Relaxed structures: Pbcn Mo2C(101) on Pbam PbZrO3(011)

2 cells of Mo2C(101) on 1 of PbZrO3(011), with [010] along [100]; the film is strained by +2.2% and −2.7% in the plane and +0.7% along its normal. The learned potential PET-MAD placed the film on the substrate, for up to three pairs of terminations. DFT then relaxed up to 6 Å on each side of the interface, with the rest of the substrate held and the rest of the film rigid, and the same atoms of each slab alone.

The interface (28 C, 56 Mo, 72 O, 24 Pb and 24 Zr atoms), relaxed in r2SCAN+rVV10:
204
Lattice="5.8805 0 0 0 14.369 0 0 0 46.08" pbc="T T F"
O 1.962 10.779 6.595
O 0.887 3.331 6.906
Pb 0.787 1.227 7.338
Pb 1.995 8.685 7.333
O 4.571 1.221 8.011
Zr 1.446 4.715 8.159
O 3.116 5.752 8.211
O 4.006 8.548 8.247
Zr 1.52 11.809 8.16
O 5.697 12.729 8.588
O 0.09 5.978 8.744
O 2.853 13.033 8.908
O 1.382 10.15 9.292
Zr 4.314 6.905 9.435
Pb 4.3 3.116 9.52
Zr 4.43 14.151 9.455
O 1.877 3.508 9.7
Pb 4.558 10.308 9.705
O 0.413 0.813 10.102
O 3.366 1.279 10.541
O 2.672 7.774 10.64
O 5.533 8.262 10.661
O 4.085 5.456 11.06
Zr 1.476 2.117 11.22
Zr 1.469 9.303 11.255
Pb 1.137 13.052 11.323
Pb 1.73 5.789 11.368
O 4.64 13.194 11.414
O 3.015 10.55 11.875
O 0.057 10.751 11.853
O 5.811 3.183 12.094
O 2.872 3.146 12.497
O 1.622 0.632 12.699
Pb 4.129 0.967 12.931
Zr 4.46 4.531 12.915
Pb 4.649 8.094 12.891
Zr 4.36 11.719 12.911
O 1.176 8.431 13.125
O 2.759 5.789 13.466
O 5.699 6.011 13.62
O 0.182 12.675 13.896
O 3.122 12.897 14.051
O 4.705 10.255 14.391
Pb 1.752 3.35 14.585
Zr 1.52 6.967 14.606
Pb 1.231 10.592 14.625
Zr 1.42 14.155 14.601
O 4.259 3.685 14.817
O 2.94 1.213 15.12
O 0 1.095 15.29
O 2.94 8.07 15.591
O 0 7.952 15.761
O 1.319 5.481 16.064
Zr 4.46 2.199 16.276
Pb 4.692 5.816 16.297
Zr 4.36 9.38 16.281
Pb 4.172 12.943 16.257
O 1.764 13.28 16.49
O 0.182 10.638 16.831
O 3.122 10.86 16.985
O 2.759 3.154 17.262
O 5.699 3.377 17.416
O 4.116 0.735 17.756
Pb 1.709 1.071 17.99
Zr 1.52 4.634 17.966
Pb 1.189 8.198 17.95
Zr 1.42 11.816 17.971
O 4.562 8.533 18.183
O 0 6.062 18.485
O 2.94 5.944 18.655
O 0 12.919 18.957
O 2.94 12.801 19.127
O 1.622 10.33 19.429
Pb 4.649 3.423 19.622
Zr 4.36 7.048 19.641
Zr 4.46 14.229 19.646
Pb 4.129 10.665 19.662
O 1.176 3.759 19.856
O 2.759 1.118 20.196
O 5.699 1.34 20.35
O 0.182 8.003 20.627
O 3.122 8.225 20.781
O 4.705 5.584 21.122
Zr 1.52 2.295 21.336
Zr 1.42 9.483 21.331
Pb 1.752 13.047 21.316
Pb 1.231 5.92 21.355
O 4.262 13.404 21.576
O 2.96 10.927 21.819
O 5.86 10.786 22.011
O 3.04 3.311 22.281
O 0.041 3.36 22.377
O 1.287 0.835 22.84
Pb 4.582 1.216 22.823
Pb 4.159 8.264 22.888
Zr 4.394 4.688 23.007
Zr 4.469 11.892 23.072
O 1.784 8.624 23.216
O 3.076 6.197 23.53
O 0.12 5.998 23.558
O 2.758 12.844 23.983
O 5.845 12.98 24.159
O 4.125 10.331 24.474
Zr 1.432 7.078 24.621
Zr 1.508 14.295 24.639
Pb 1.259 3.636 24.84
O 4.693 3.625 24.846
O 3.074 1.328 24.858
Pb 1.576 10.833 24.873
O 0.184 1.319 25.683
O 0.167 8.283 25.84
O 1.812 5.609 25.917
O 2.75 8.253 26.012
Zr 4.254 2.141 26.178
Zr 4.437 9.457 26.295
Pb 3.999 6.043 26.578
O 5.65 11.036 26.648
Pb 4.055 12.777 26.769
O 2.061 14.283 26.867
O 3.857 3.817 27.296
Mo 1.09 1.434 27.61
Mo 1.459 8.555 27.603
Mo 2.21 3.65 28.489
Mo 2.378 10.868 28.512
C 5.183 1.587 28.589
C 5.422 8.733 28.588
C 0.843 5.159 28.673
Mo 5.424 10.851 28.707
C 0.949 12.385 28.725
Mo 5.242 3.738 28.807
Mo 2.296 13.883 28.986
Mo 2.249 6.654 29.171
Mo 5.391 6.732 29.2
Mo 5.366 13.867 29.155
Mo 3.893 8.991 30.144
Mo 0.802 1.836 30.216
Mo 3.832 1.776 30.223
Mo 0.924 9.001 30.248
C 2.362 3.276 30.495
C 3.821 6.884 30.523
C 2.416 10.48 30.521
C 3.784 14.04 30.476
Mo 3.851 4.735 30.813
Mo 3.893 11.935 30.762
Mo 0.95 11.969 30.831
Mo 0.939 4.785 30.872
Mo 2.341 7.024 31.971
Mo 5.296 7.027 32.008
Mo 2.331 14.184 31.979
Mo 5.26 14.208 32.001
C 0.883 1.294 32.278
C 5.288 4.914 32.297
C 0.893 8.505 32.298
C 5.296 12.094 32.278
Mo 5.273 2.783 32.534
Mo 5.292 9.979 32.539
Mo 2.336 2.792 32.573
Mo 2.365 9.991 32.579
Mo 0.915 5.049 33.744
Mo 0.915 12.234 33.744
Mo 3.845 5.078 33.788
Mo 3.845 12.262 33.788
C 3.847 2.973 34.039
C 2.347 6.562 34.04
C 3.847 10.158 34.039
C 2.347 13.747 34.04
Mo 0.915 0.887 34.329
Mo 3.845 0.865 34.283
Mo 3.845 8.05 34.283
Mo 0.915 8.072 34.329
Mo 2.329 3.098 35.475
Mo 2.329 10.282 35.475
Mo 5.257 3.133 35.552
Mo 5.257 10.317 35.552
C 5.296 1.025 35.809
C 0.885 4.592 35.796
C 5.296 8.21 35.809
C 0.885 11.777 35.796
Mo 5.306 6.109 36.025
Mo 5.306 13.294 36.025
Mo 2.34 6.083 36.073
Mo 2.34 13.268 36.073
Mo 0.913 1.24 37.335
Mo 3.839 1.219 37.325
Mo 0.913 8.425 37.335
Mo 3.839 8.404 37.325
C 3.836 6.249 37.518
C 3.836 13.434 37.518
C 2.378 2.691 37.639
C 2.378 9.875 37.639
Mo 3.836 4.121 37.682
Mo 3.836 11.306 37.682
Mo 0.929 4.17 37.825
Mo 0.929 11.355 37.825
Mo 2.151 6.515 38.748
Mo 2.151 13.699 38.748
Mo 5.279 6.208 38.932
Mo 5.279 13.393 38.932
Mo 5.249 2.083 39.276
C 5.21 4.155 39.254
Mo 5.249 9.267 39.276
C 5.21 11.34 39.254
C 0.736 0.617 39.448
C 0.736 7.802 39.448

The strained slab of Pbcn Mo2C(101) alone (28 C and 56 Mo atoms), relaxed in r2SCAN+rVV10:
84
Lattice="5.8805 0 0 0 14.369 0 0 0 25.6" pbc="T T F"
Mo 1.359 1.517 6.959
Mo 1.36 8.701 6.959
C 5.348 1.577 7.729
Mo 2.335 3.73 7.734
C 0.862 5.177 7.658
C 5.349 8.761 7.729
Mo 2.336 10.915 7.734
C 0.862 12.361 7.658
Mo 5.253 3.734 7.866
Mo 5.254 10.918 7.865
Mo 5.409 6.706 8.303
Mo 5.409 13.89 8.303
Mo 2.174 6.678 8.371
Mo 2.173 13.863 8.371
Mo 3.897 1.79 9.309
Mo 3.896 8.974 9.308
Mo 0.921 1.797 9.406
Mo 0.921 8.982 9.406
C 2.401 3.287 9.713
C 3.837 6.871 9.652
C 2.401 10.471 9.713
C 3.837 14.056 9.652
Mo 3.899 4.73 9.897
Mo 3.899 11.915 9.897
Mo 0.922 4.774 9.974
Mo 0.921 11.958 9.974
Mo 2.36 7.011 11.129
Mo 2.36 14.195 11.129
Mo 5.289 6.998 11.166
Mo 5.289 14.183 11.166
C 5.297 4.894 11.436
C 5.297 12.078 11.436
C 0.89 1.289 11.462
C 0.89 8.474 11.462
Mo 2.345 2.785 11.75
Mo 5.284 2.778 11.703
Mo 2.345 9.97 11.749
Mo 5.284 9.962 11.703
Mo 0.923 5.034 12.905
Mo 3.853 5.062 12.949
Mo 0.923 12.218 12.905
Mo 3.853 12.247 12.949
C 3.855 2.958 13.2
C 2.356 6.547 13.201
C 3.855 10.142 13.2
C 2.356 13.731 13.201
Mo 3.853 0.85 13.444
Mo 3.853 8.034 13.444
Mo 0.923 0.872 13.49
Mo 0.923 8.056 13.49
Mo 2.337 3.082 14.636
Mo 2.337 10.267 14.636
Mo 5.266 3.117 14.713
Mo 5.266 10.302 14.713
C 5.304 1.01 14.97
C 0.893 4.577 14.957
C 5.304 8.194 14.97
C 0.893 11.761 14.957
Mo 2.348 6.068 15.234
Mo 5.314 6.094 15.186
Mo 2.348 13.252 15.234
Mo 5.314 13.279 15.186
Mo 0.921 1.225 16.496
Mo 3.847 1.204 16.486
Mo 0.921 8.409 16.496
Mo 3.847 8.388 16.486
C 3.844 6.234 16.679
C 3.844 13.418 16.679
C 2.387 2.675 16.8
Mo 3.844 4.106 16.843
C 2.387 9.86 16.8
Mo 3.844 11.29 16.843
Mo 0.937 4.155 16.985
Mo 0.937 11.339 16.985
Mo 2.16 6.499 17.909
Mo 2.16 13.684 17.909
Mo 5.288 6.193 18.093
Mo 5.288 13.377 18.093
Mo 5.257 2.067 18.437
C 5.218 4.14 18.415
Mo 5.257 9.252 18.437
C 5.218 11.324 18.415
C 0.745 0.602 18.609
C 0.745 7.786 18.609

The interface (28 C, 56 Mo, 72 O, 24 Pb and 24 Zr atoms), relaxed in r2SCAN+rVV10:
204
Lattice="5.8805 0 0 0 14.369 0 0 0 46.08" pbc="T T F"
O 1.962 10.779 6.682
O 0.887 3.331 6.993
Pb 0.787 1.227 7.425
Pb 1.995 8.685 7.42
O 4.571 1.221 8.098
Zr 1.446 4.715 8.246
Zr 1.52 11.809 8.247
O 3.116 5.752 8.297
O 4.006 8.548 8.334
O 5.697 12.729 8.675
O 0.09 5.978 8.831
O 2.853 13.033 8.995
O 1.382 10.15 9.379
Zr 4.314 6.905 9.522
Zr 4.43 14.151 9.542
Pb 4.3 3.116 9.607
O 1.877 3.508 9.787
Pb 4.558 10.308 9.792
O 0.413 0.813 10.189
O 3.366 1.279 10.628
O 2.672 7.774 10.727
O 5.533 8.262 10.748
O 4.085 5.456 11.147
Zr 1.476 2.117 11.307
Zr 1.469 9.303 11.342
Pb 1.137 13.052 11.41
Pb 1.73 5.789 11.455
O 4.64 13.194 11.501
O 0.057 10.751 11.94
O 3.015 10.55 11.962
O 5.811 3.183 12.18
O 2.872 3.146 12.584
O 1.622 0.632 12.786
Pb 4.129 0.967 13.018
Zr 4.46 4.531 13.002
Pb 4.649 8.094 12.978
Zr 4.36 11.719 12.997
O 1.176 8.431 13.212
O 2.759 5.789 13.552
O 5.699 6.011 13.707
O 0.182 12.675 13.983
O 3.122 12.897 14.138
O 4.705 10.255 14.478
Pb 1.752 3.35 14.672
Zr 1.52 6.967 14.693
Pb 1.231 10.592 14.712
Zr 1.42 14.155 14.688
O 4.259 3.685 14.904
O 2.94 1.213 15.207
O 0 1.095 15.377
O 2.94 8.07 15.678
O 0 7.952 15.848
O 1.319 5.481 16.151
Pb 4.172 12.943 16.344
Zr 4.46 2.199 16.363
Pb 4.692 5.816 16.384
Zr 4.36 9.38 16.368
O 1.764 13.28 16.577
O 0.182 10.638 16.918
O 3.122 10.86 17.072
O 2.759 3.154 17.349
O 5.699 3.377 17.503
O 4.116 0.735 17.843
Pb 1.189 8.198 18.037
Pb 1.709 1.071 18.077
Zr 1.52 4.634 18.053
Zr 1.42 11.816 18.058
O 4.562 8.533 18.27
O 0 6.062 18.572
O 2.94 5.944 18.742
O 0 12.919 19.044
O 2.94 12.801 19.214
O 1.622 10.33 19.516
Pb 4.649 3.423 19.709
Zr 4.36 7.048 19.728
Pb 4.129 10.665 19.749
Zr 4.46 14.229 19.733
O 1.176 3.759 19.943
O 2.759 1.118 20.283
O 5.699 1.34 20.437
O 0.182 8.003 20.714
O 3.122 8.225 20.868
O 4.705 5.584 21.209
Zr 1.52 2.295 21.423
Pb 1.231 5.92 21.442
Zr 1.42 9.483 21.419
Pb 1.752 13.047 21.402
O 4.265 13.357 21.635
O 2.968 10.872 21.917
O 0.013 10.788 22.118
O 2.968 3.368 22.401
O 0.011 3.308 22.54
O 1.334 0.761 22.856
Pb 4.229 8.209 22.93
Pb 4.613 1.212 22.978
Zr 4.451 11.903 23.124
Zr 4.404 4.724 23.158
O 1.711 8.658 23.372
O 3.045 6.233 23.597
O 0.172 5.975 23.705
O 2.71 12.753 24.09
O 5.763 12.948 24.291
O 4.207 10.282 24.488
Pb 1.417 3.461 24.734
Zr 1.406 14.27 24.747
Zr 1.534 7.088 24.787
Pb 1.685 10.675 24.839
O 3.07 1.112 25.045
O 4.351 3.777 24.951
O 0.066 1.513 25.177
O 2.664 8.449 26.032
O 5.824 7.833 26.055
Zr 4.258 2.171 26.178
Zr 4.5 9.27 26.247
O 2.285 5.996 26.327
Pb 4.298 12.401 26.755
O 2.495 3.107 26.901
O 1.313 14.159 26.942
O 0.122 10.556 27.121
Pb 5.676 4.901 27.276
Mo 2.617 7.069 27.892
Mo 5.739 0.05 28.346
Mo 5.846 7.435 28.35
C 4.152 1.399 28.423
C 4.072 8.585 28.417
Mo 2.654 14.28 28.472
C 2.783 5.217 28.726
C 2.711 12.288 28.658
Mo 2.748 3.094 28.764
Mo 5.59 10.16 28.986
Mo 2.867 10.262 28.97
Mo 5.5 2.874 29.196
Mo 4.328 5.219 30.035
Mo 4.332 12.412 30.044
Mo 1.366 5.306 30.1
Mo 1.357 12.458 30.208
C 1.358 3.205 30.344
C 5.693 6.764 30.332
C 1.292 10.347 30.327
C 5.735 13.964 30.323
Mo 1.366 1.075 30.54
Mo 4.198 8.253 30.519
Mo 4.253 1.055 30.645
Mo 1.302 8.261 30.603
Mo 5.708 3.356 31.813
Mo 2.778 10.494 31.849
Mo 5.715 10.515 31.832
Mo 2.751 3.344 31.89
C 2.754 1.226 32.104
C 4.243 4.83 32.086
C 2.758 8.395 32.088
C 4.25 11.995 32.085
Mo 2.738 6.298 32.331
Mo 5.662 6.363 32.391
Mo 2.75 13.465 32.36
Mo 5.67 13.51 32.41
Mo 4.266 1.346 33.56
Mo 1.315 1.374 33.604
Mo 4.266 8.53 33.56
Mo 1.315 8.559 33.604
C 5.699 2.858 33.856
C 1.317 6.454 33.855
C 5.699 10.043 33.856
C 1.317 13.639 33.855
Mo 1.316 4.346 34.098
Mo 4.266 4.368 34.145
Mo 1.316 11.53 34.098
Mo 4.266 11.552 34.145
Mo 5.687 6.583 35.315
Mo 5.687 13.767 35.315
Mo 2.747 6.621 35.35
Mo 2.747 13.806 35.35
C 4.245 0.89 35.637
C 2.759 4.503 35.585
C 4.245 8.075 35.637
C 2.759 11.688 35.585
Mo 2.78 2.401 35.853
Mo 5.686 2.388 35.893
Mo 2.78 9.586 35.853
Mo 5.686 9.572 35.893
Mo 4.229 4.616 37.09
Mo 1.342 4.68 37.125
Mo 4.229 11.8 37.09
Mo 1.342 11.865 37.125
C 1.332 2.554 37.347
C 1.332 9.739 37.347
C 5.698 6.151 37.37
C 5.698 13.335 37.37
Mo 1.323 0.453 37.568
Mo 1.323 7.637 37.568
Mo 4.288 0.501 37.703
Mo 4.288 7.685 37.703
Mo 5.584 2.838 38.609
Mo 5.584 10.023 38.609
Mo 2.846 2.597 38.757
Mo 2.846 9.781 38.757
C 2.712 0.55 39.133
C 2.712 7.735 39.133
Mo 5.711 5.489 39.247
Mo 2.687 5.689 39.163
Mo 5.711 12.674 39.247
Mo 2.687 12.873 39.163
C 4.127 4.165 39.39
C 4.127 11.35 39.39

The strained slab of Pbcn Mo2C(101) alone (28 C and 56 Mo atoms), relaxed in r2SCAN+rVV10:
84
Lattice="5.8805 0 0 0 14.369 0 0 0 25.6" pbc="T T F"
C 4.106 1.527 7.233
C 4.106 8.711 7.233
Mo 5.737 0.258 7.409
Mo 5.737 7.443 7.409
C 2.705 5.1 7.502
Mo 2.713 7.151 7.541
C 2.705 12.284 7.502
Mo 2.714 14.336 7.541
Mo 2.814 3.096 7.871
Mo 2.814 10.281 7.87
Mo 5.522 2.883 8.095
Mo 5.522 10.067 8.095
Mo 4.287 5.228 8.958
Mo 4.287 12.412 8.958
Mo 1.303 5.245 9.071
Mo 1.303 12.43 9.071
C 1.332 3.151 9.297
C 5.697 6.752 9.275
C 1.332 10.335 9.297
C 5.698 13.937 9.275
Mo 1.333 1.031 9.532
Mo 4.213 1.062 9.535
Mo 1.333 8.215 9.532
Mo 4.213 8.247 9.535
Mo 2.758 3.282 10.81
Mo 5.685 3.322 10.753
Mo 2.758 10.467 10.81
Mo 5.685 10.507 10.754
C 4.224 4.793 11.007
C 4.224 11.977 11.007
C 2.754 1.178 11.059
C 2.754 8.362 11.059
Mo 2.737 6.249 11.315
Mo 5.678 6.295 11.345
Mo 2.738 13.434 11.315
Mo 5.678 13.479 11.345
Mo 4.259 1.322 12.508
Mo 4.259 8.506 12.508
Mo 1.308 1.35 12.552
Mo 1.308 8.535 12.552
C 5.691 2.834 12.804
C 1.31 6.43 12.803
C 5.691 10.019 12.804
C 1.31 13.615 12.803
Mo 1.308 4.322 13.047
Mo 1.308 11.506 13.047
Mo 4.258 4.344 13.093
Mo 4.258 11.528 13.093
Mo 2.74 6.598 14.299
Mo 5.68 6.559 14.263
Mo 5.68 13.743 14.263
Mo 2.74 13.782 14.299
C 2.752 4.479 14.533
C 2.752 11.664 14.533
C 4.238 0.866 14.585
C 4.238 8.051 14.585
Mo 2.773 2.377 14.802
Mo 5.679 2.364 14.842
Mo 5.679 9.549 14.842
Mo 2.773 9.562 14.802
Mo 4.222 4.592 16.038
Mo 4.222 11.777 16.038
Mo 1.335 4.656 16.073
Mo 1.335 11.841 16.073
C 1.325 2.53 16.295
C 5.691 6.127 16.319
C 1.325 9.715 16.295
C 5.691 13.311 16.319
Mo 1.315 0.429 16.516
Mo 1.315 7.613 16.516
Mo 4.281 0.477 16.651
Mo 4.281 7.661 16.651
Mo 5.577 2.814 17.557
Mo 5.577 9.999 17.557
Mo 2.839 2.573 17.706
Mo 2.839 9.757 17.706
C 2.705 0.526 18.081
Mo 2.68 5.665 18.111
C 2.705 7.711 18.081
Mo 2.68 12.849 18.111
Mo 5.704 5.466 18.196
Mo 5.704 12.65 18.196
C 4.12 4.142 18.338
C 4.12 11.326 18.338

The interface (28 C, 56 Mo, 72 O, 24 Pb and 24 Zr atoms), relaxed in r2SCAN+rVV10:
204
Lattice="5.8805 0 0 0 14.369 0 0 0 48" pbc="T T F"
O 1.962 10.779 7.29
O 0.887 3.331 7.601
Pb 0.787 1.227 8.033
Pb 1.995 8.685 8.028
O 4.571 1.221 8.706
Zr 1.446 4.715 8.854
O 3.116 5.752 8.905
O 4.006 8.548 8.942
Zr 1.52 11.809 8.854
O 5.697 12.729 9.283
O 0.09 5.978 9.439
O 2.853 13.033 9.603
O 1.382 10.15 9.987
Zr 4.314 6.905 10.13
Zr 4.43 14.151 10.15
Pb 4.3 3.116 10.215
O 1.877 3.508 10.395
Pb 4.558 10.308 10.4
O 0.413 0.813 10.797
O 3.366 1.279 11.236
O 2.672 7.774 11.335
O 5.533 8.262 11.356
O 4.085 5.456 11.755
Zr 1.476 2.117 11.915
Zr 1.469 9.303 11.95
Pb 1.137 13.052 12.018
Pb 1.73 5.789 12.063
O 4.64 13.194 12.109
O 0.057 10.751 12.548
O 3.015 10.55 12.57
O 5.811 3.183 12.788
O 2.872 3.146 13.191
O 1.622 0.632 13.394
Pb 4.129 0.967 13.626
Zr 4.46 4.531 13.61
Pb 4.649 8.094 13.586
Zr 4.36 11.719 13.605
O 1.176 8.431 13.82
O 2.759 5.789 14.16
O 5.699 6.011 14.315
O 0.182 12.675 14.591
O 3.122 12.897 14.746
O 4.705 10.255 15.086
Pb 1.752 3.35 15.28
Zr 1.52 6.967 15.301
Pb 1.231 10.592 15.32
Zr 1.42 14.155 15.296
O 4.259 3.685 15.512
O 2.94 1.213 15.815
O 0 1.095 15.985
O 2.94 8.07 16.286
O 0 7.952 16.456
O 1.319 5.481 16.759
Zr 4.46 2.199 16.971
Pb 4.692 5.816 16.991
Zr 4.36 9.38 16.976
Pb 4.172 12.943 16.952
O 1.764 13.28 17.185
O 0.182 10.638 17.526
O 3.122 10.86 17.68
O 2.759 3.154 17.957
O 5.699 3.377 18.111
O 4.116 0.735 18.451
Pb 1.189 8.198 18.645
Pb 1.709 1.071 18.685
Zr 1.52 4.634 18.661
Zr 1.42 11.816 18.666
O 4.562 8.533 18.878
O 0 6.062 19.18
O 2.94 5.944 19.35
O 0 12.919 19.652
O 2.94 12.801 19.822
O 1.622 10.33 20.124
Pb 4.649 3.423 20.317
Zr 4.36 7.048 20.336
Zr 4.46 14.229 20.341
Pb 4.129 10.665 20.357
O 1.176 3.759 20.551
O 2.759 1.118 20.891
O 5.699 1.34 21.045
O 0.182 8.003 21.322
O 3.122 8.225 21.476
O 4.705 5.584 21.817
Zr 1.52 2.295 22.031
Zr 1.42 9.483 22.026
Pb 1.752 13.047 22.011
Pb 1.231 5.92 22.05
O 4.236 13.357 22.222
O 3.021 10.848 22.5
O 0.077 10.783 22.94
O 2.938 3.43 23.052
O 0.056 3.325 23.244
O 1.347 0.831 23.472
Pb 4.674 0.977 23.62
Pb 4.21 8.228 23.589
Zr 4.394 4.729 23.734
Zr 4.412 11.929 23.772
O 1.794 8.669 23.92
O 0.226 5.951 24.217
O 3.103 6.22 24.341
O 2.543 12.732 24.45
O 5.577 13.279 24.7
Pb 1.266 3.489 25.272
Pb 1.6 10.683 25.326
Zr 1.501 7.12 25.399
O 4.038 10.594 25.377
Zr 1.452 14.236 25.389
O 3.127 1.071 25.721
O 4.55 3.878 25.678
O 5.706 8.194 25.927
O 0.202 1.48 26.02
O 2.683 8.393 26.511
Zr 4.329 2.239 26.754
Zr 4.404 9.262 26.819
O 1.31 5.895 27.076
O 1.333 13.196 27.15
O 2.836 2.699 28.009
Pb 4.514 5.692 28.023
O 5.524 10.281 28.218
Pb 4.349 13.419 28.387
Mo 1.416 6.195 28.929
Mo 1.391 13.319 29.044
C 2.74 11.697 29.156
C 1.276 0.953 29.337
C 1.364 8.175 29.345
C 2.698 4.779 29.38
Mo 1.398 3.013 29.493
Mo 1.296 10.238 29.528
Mo 4.032 3.252 29.687
Mo 4.165 10.394 29.735
Mo 2.871 0.917 30.718
Mo 2.968 8.197 30.661
Mo 5.776 0.907 30.799
C 5.728 3.042 30.914
C 4.337 6.656 30.897
Mo 5.874 8.028 30.853
C 5.803 10.195 31.025
C 4.296 13.8 30.993
Mo 5.793 5.162 31.15
Mo 5.765 12.371 31.225
Mo 2.834 12.341 31.275
Mo 2.937 5.185 31.396
Mo 1.316 2.844 32.443
Mo 4.306 2.862 32.443
Mo 1.368 10.043 32.51
Mo 4.316 10.059 32.468
C 2.823 1.383 32.733
C 1.309 4.96 32.722
C 2.85 8.56 32.723
C 1.332 12.161 32.727
Mo 1.339 7.089 32.977
Mo 4.271 7.072 33.031
Mo 1.323 14.271 32.983
Mo 4.25 14.24 33.06
Mo 2.845 4.795 34.209
Mo 2.856 12.001 34.195
Mo 5.789 4.809 34.257
Mo 5.793 11.993 34.259
C 4.293 3.331 34.505
C 5.792 6.92 34.503
C 4.293 10.516 34.505
C 5.792 14.105 34.503
Mo 5.79 1.844 34.747
Mo 5.79 9.028 34.747
Mo 2.86 1.822 34.793
Mo 2.86 9.006 34.793
Mo 4.277 6.781 35.949
Mo 4.277 13.965 35.949
Mo 1.355 6.768 35.989
Mo 1.355 13.952 35.989
C 1.355 1.699 36.242
C 2.84 5.273 36.233
C 1.355 8.884 36.242
C 2.84 12.458 36.233
Mo 1.344 3.808 36.54
Mo 1.344 10.993 36.54
Mo 4.278 3.79 36.565
Mo 4.278 10.975 36.565
Mo 2.85 1.574 37.719
Mo 2.85 8.759 37.719
Mo 5.855 1.536 37.794
Mo 5.855 8.721 37.794
C 4.333 0.074 37.968
C 5.771 3.672 38.046
C 4.333 7.259 37.968
C 5.771 10.856 38.046
Mo 2.814 5.805 38.265
Mo 2.814 12.989 38.265
Mo 5.835 5.774 38.379
Mo 5.835 12.958 38.379
Mo 4.179 3.45 39.391
Mo 1.456 3.514 39.396
Mo 4.179 10.634 39.391
Mo 1.456 10.699 39.396
Mo 1.283 0.53 39.868
Mo 4.266 0.528 39.935
Mo 1.283 7.715 39.868
Mo 4.266 7.712 39.935
C 2.795 1.968 39.96
C 1.339 5.562 39.961
C 2.795 9.152 39.96
C 1.339 12.746 39.961
Mo 3.197 5.465 40.706
Mo 3.197 12.649 40.706

The strained slab of Pbcn Mo2C(101) alone (28 C and 56 Mo atoms), relaxed in r2SCAN+rVV10:
84
Lattice="5.8805 0 0 0 14.369 0 0 0 25.6" pbc="T T F"
C 2.663 4.532 6.985
C 2.663 11.716 6.985
C 1.294 0.982 7.209
C 1.294 8.167 7.209
Mo 1.359 6.081 7.253
Mo 1.359 13.265 7.253
Mo 1.319 3.014 7.518
Mo 1.319 10.198 7.518
Mo 4.13 3.313 7.678
Mo 4.13 10.498 7.678
Mo 2.881 0.977 8.626
Mo 2.881 8.162 8.626
Mo 5.764 0.943 8.737
Mo 5.764 8.127 8.737
C 4.301 6.677 8.813
C 4.301 13.862 8.813
C 5.786 3.073 8.922
C 5.786 10.258 8.922
Mo 2.836 5.236 9.068
Mo 5.73 5.216 9.112
Mo 2.836 12.42 9.068
Mo 5.73 12.4 9.112
Mo 1.344 2.919 10.421
Mo 4.301 2.869 10.362
Mo 1.344 10.104 10.421
Mo 4.301 10.053 10.362
C 2.812 1.409 10.642
C 1.339 5.028 10.612
C 2.812 8.594 10.642
C 1.339 12.212 10.612
Mo 1.322 7.117 10.901
Mo 1.322 14.301 10.901
Mo 4.252 7.096 10.961
Mo 4.252 14.28 10.961
Mo 2.859 4.864 12.096
Mo 2.859 12.048 12.096
Mo 5.798 4.844 12.176
Mo 5.798 12.029 12.176
C 4.288 3.363 12.412
C 5.787 6.952 12.411
C 4.288 10.548 12.412
C 5.787 14.137 12.411
Mo 2.855 1.854 12.7
Mo 5.785 1.876 12.654
Mo 2.855 9.038 12.7
Mo 5.785 9.06 12.654
Mo 1.35 6.8 13.896
Mo 4.272 6.813 13.856
Mo 1.35 13.984 13.896
Mo 4.272 13.997 13.856
C 1.35 1.731 14.149
C 2.835 5.305 14.14
C 1.35 8.916 14.149
C 2.835 12.49 14.14
Mo 1.339 3.84 14.447
Mo 1.339 11.025 14.447
Mo 4.272 3.822 14.472
Mo 4.272 11.007 14.472
Mo 2.844 1.606 15.626
Mo 2.844 8.791 15.626
Mo 5.85 1.568 15.701
Mo 5.85 8.753 15.701
C 4.328 0.106 15.875
C 4.328 7.291 15.875
C 5.765 3.704 15.953
C 5.765 10.888 15.953
Mo 2.809 5.837 16.172
Mo 2.809 13.021 16.172
Mo 5.829 5.806 16.286
Mo 5.829 12.99 16.286
Mo 1.451 3.546 17.303
Mo 4.174 3.482 17.298
Mo 1.451 10.731 17.303
Mo 4.174 10.666 17.298
Mo 1.277 0.562 17.775
Mo 4.261 0.56 17.842
Mo 1.277 7.747 17.775
Mo 4.261 7.744 17.842
C 2.789 2 17.867
C 1.334 5.594 17.868
C 2.789 9.184 17.867
C 1.334 12.778 17.868
Mo 3.192 5.497 18.613
Mo 3.192 12.681 18.613
